Relaxed surfaces of SBi2Te2 (R-3m)

Miller indices refer to the conventional cell with roughly a = 4.2 Å, c = 29.2 Å. A slab's termination, or an adsorbate's site, needn't be the most stable one. Unless it was free, the lattice is the bulk crystal's, which may come from another functional.

A (0001) slab (4 Bi, 2 S and 4 Te atoms), relaxed in r2SCAN+rVV10:
10
Lattice="4.2556 0 0 -2.1278 3.6855 0 0 0 31.6542" pbc="T T F"
Te 0 0 7.239
Bi 2.128 1.228 9.008
S 0 2.457 10.746
Bi 0 0 12.477
Te 2.128 1.228 14.254
Te 0 2.457 17.4
Bi 0 0 19.177
S 2.128 1.228 20.908
Bi 0 2.457 22.646
Te 0 0 24.416
